Relaxed structures from a DFT study of MoOI2 adsorbed on Si-terminated Mo5Si3(110)

They can include metastable forms and reference structures, such as a clean host or a free molecule. Learned potentials proposed many of the starting structures, and made any amorphous part.

A slab (I2Mo31OSi24), relaxed in rev-vdW-DF2 with the first 21 atoms held:
58
Lattice="10.0396 0 0 -0.743 10.012 0 0 0 22.5" pbc="T T F"
Si 9.141 0.834 6
Si 7.344 2.503 6
Si 5.547 4.172 6
Si 3.75 5.84 6
Si 1.953 7.509 6
Si 0.156 9.178 6
Mo 6.842 0.161 7.01
Mo 1.4 1.508 7.01
Mo 3.248 3.498 7.01
Mo 7.846 4.845 7.01
Mo -0.346 6.835 7.01
Mo 4.251 8.183 7.01
Si 4.121 0.834 7.129
Si 0.527 4.172 7.129
Si 6.973 7.509 7.129
Mo 8.93 2.409 8.058
Mo 5.758 2.597 8.058
Mo 5.335 5.746 8.058
Mo 2.164 5.935 8.058
Mo 1.741 9.083 8.058
Mo 8.61 9.272 8.058
Mo 5.012 -0.001 9.425
Si 0.782 0.832 9.381
Si 7.446 0.852 9.409
Mo 3.239 1.666 9.438
Mo 1.414 3.344 9.433
Si 3.895 4.149 9.404
Si 7.202 4.159 9.382
Mo -0.365 4.985 9.409
Mo 7.852 6.684 9.399
Si 0.275 7.493 9.366
Si 3.628 7.501 9.377
Mo 6.082 8.335 9.429
Mo 5.308 5.778 10.748
Mo 2.17 5.902 10.727
Mo 1.715 9.052 10.737
Mo 8.574 9.272 10.72
Mo 8.979 2.39 10.751
Mo 5.782 2.596 10.828
Si 4.087 0.746 11.695
Mo 7.855 4.895 11.705
Mo -0.355 6.838 11.716
Mo 6.837 0.066 11.837
Mo 1.405 1.507 11.805
Mo 3.176 3.532 11.832
Si 0.475 4.221 11.782
Si 7.011 7.466 11.777
Mo 4.246 8.153 11.804
Si 9.142 0.767 12.784
Si 5.598 4.329 12.841
Si 3.713 5.853 12.824
Si 1.908 7.471 12.771
Si 0.129 9.148 12.766
Si 7.555 2.688 12.874
Mo 5.151 1.988 13.522
I 2.52 2.417 14.346
I 5.058 9.258 14.318
O 6.929 2.253 14.36

A slab (I2Mo31OSi24), relaxed in rev-vdW-DF2 with the first 21 atoms held:
58
Lattice="10.0396 0 0 -0.743 10.012 0 0 0 22.5" pbc="T T F"
Si 9.141 0.834 6
Si 7.344 2.503 6
Si 5.547 4.172 6
Si 3.75 5.84 6
Si 1.953 7.509 6
Si 0.156 9.178 6
Mo 6.842 0.161 7.01
Mo 1.4 1.508 7.01
Mo 3.248 3.498 7.01
Mo 7.846 4.845 7.01
Mo -0.346 6.835 7.01
Mo 4.251 8.183 7.01
Si 4.121 0.834 7.129
Si 0.527 4.172 7.129
Si 6.973 7.509 7.129
Mo 8.93 2.409 8.058
Mo 5.758 2.597 8.058
Mo 5.335 5.746 8.058
Mo 2.164 5.935 8.058
Mo 1.741 9.083 8.058
Mo 8.61 9.272 8.058
Mo 5.008 0.002 9.444
Si 0.761 0.833 9.373
Si 7.464 0.836 9.381
Mo 1.409 3.34 9.429
Si 3.871 4.148 9.416
Si 7.217 4.16 9.372
Mo -0.358 4.995 9.395
Mo 7.854 6.683 9.404
Si 0.278 7.513 9.373
Si 3.62 7.507 9.388
Mo 6.076 8.328 9.433
Mo 3.224 1.656 9.45
Mo 5.757 2.581 10.735
Mo 5.312 5.769 10.738
Mo 2.174 5.902 10.736
Mo 8.573 9.273 10.729
Mo 8.954 2.395 10.761
Mo 1.739 9.084 10.756
Mo 7.879 4.859 11.696
Mo -0.341 6.833 11.707
Mo 6.842 0.107 11.792
Si 4.069 0.825 11.78
Mo 1.364 1.501 11.79
Si 0.476 4.222 11.758
Si 7.021 7.453 11.773
Mo 4.25 8.171 11.839
Mo 3.238 3.46 11.934
Si 9.126 0.791 12.812
Si 5.666 4.263 12.789
Si 3.726 5.832 12.803
Si 1.919 7.485 12.774
Si 0.117 9.139 12.781
Si 7.421 2.566 12.862
Mo 5.18 2.072 13.818
I 2.032 2.548 14.299
I 5.156 9.294 14.323
O 5.072 2.426 15.486

A slab (I2Mo31OSi24), relaxed in rev-vdW-DF2 with the first 21 atoms held:
58
Lattice="10.0396 0 0 -0.743 10.012 0 0 0 22.5" pbc="T T F"
Si 9.141 0.834 6
Si 7.344 2.503 6
Si 5.547 4.172 6
Si 3.75 5.84 6
Si 1.953 7.509 6
Si 0.156 9.178 6
Mo 6.842 0.161 7.01
Mo 1.4 1.508 7.01
Mo 3.248 3.498 7.01
Mo 7.846 4.845 7.01
Mo -0.346 6.835 7.01
Mo 4.251 8.183 7.01
Si 4.121 0.834 7.129
Si 0.527 4.172 7.129
Si 6.973 7.509 7.129
Mo 8.93 2.409 8.058
Mo 5.758 2.597 8.058
Mo 5.335 5.746 8.058
Mo 2.164 5.935 8.058
Mo 1.741 9.083 8.058
Mo 8.61 9.272 8.058
Mo 5.001 0.015 9.418
Si 0.778 0.845 9.393
Si 7.48 0.838 9.379
Mo 3.234 1.666 9.443
Si 3.881 4.162 9.406
Si 7.23 4.172 9.412
Mo 9.663 5.026 9.382
Mo 7.848 6.695 9.436
Si 0.267 7.526 9.379
Si 3.628 7.505 9.373
Mo 6.084 8.341 9.414
Mo 1.411 3.357 9.463
Mo 8.946 2.429 10.741
Mo 5.346 5.732 10.74
Mo 1.744 9.096 10.727
Mo 5.751 2.603 10.76
Mo 2.163 5.948 10.758
Mo 8.645 9.263 10.75
Mo 6.844 0.164 11.724
Si 0.412 4.374 11.665
Mo 4.255 8.184 11.72
Si 4.176 0.782 11.799
Mo 1.427 1.475 11.843
Mo -0.358 6.914 11.817
Si 6.918 7.564 11.78
Mo 3.233 3.501 11.865
Mo 7.814 4.913 11.89
Si 9.074 0.77 12.83
Si 5.512 4.17 12.811
Si 3.746 5.874 12.773
Si 1.989 7.552 12.79
Si 0.198 9.21 12.849
Si 7.328 2.451 12.863
O 1.862 2.83 13.212
Mo 9.67 3.04 13.527
I 8.884 5.764 14.329
I -0.016 2.293 16.085
